Relaxed crystal structures

CaCu2O4 (Pbcm), relaxed in r2SCAN+U:
{"group": "Pbcm", "cell": {"a": 3.407, "b": 10.134, "c": 9.23}, "sites": [["Ca", "4d", 0.6011, 0.3449, 0.25], ["Cu", "8e", 0.1349, 0.1123, 0.0686], ["O", "4c", 0.4376, 0.25, 0], ["O", "4d", 0.1072, 0.1873, 0.25], ["O", "8e", 0.1185, 0.4586, 0.1122]]}

Cu2O3 (Fdd2), relaxed in r2SCAN+U:
{"group": "Fdd2", "cell": {"a": 11.823, "b": 9.573, "c": 3.489}, "sites": [["Cu", "16b", 0.0469, 0.1337, 0], ["O", "16b", 0.168, 0.017, 0.128], ["O", "8a", 0, 0, 0.675]]}

CaCu7O8 (P42/m), relaxed in r2SCAN+U:
{"group": "P4_2/m", "cell": {"a": 10.995, "c": 5.517}, "sites": [["Ca", "4j", 0.0124, 0.2502, 0], ["Cu", "4j", 0.5119, 0.2451, 0], ["Cu", "2e", 0, 0, 0.25], ["Cu", "2f", 0.5, 0.5, 0.25], ["Cu", "4i", 0, 0.5, 0.2575], ["Cu", "4j", 0.2491, 0.1154, 0], ["Cu", "4j", 0.7468, 0.1401, 0], ["Cu", "4j", 0.2299, 0.6086, 0], ["Cu", "4j", 0.7188, 0.6333, 0], ["O", "8k", 0.126, 0.1256, 0.2555], ["O", "8k", 0.5845, 0.6559, 0.2342], ["O", "8k", 0.6152, 0.1545, 0.2436], ["O", "8k", 0.106, 0.6316, 0.2487]]}
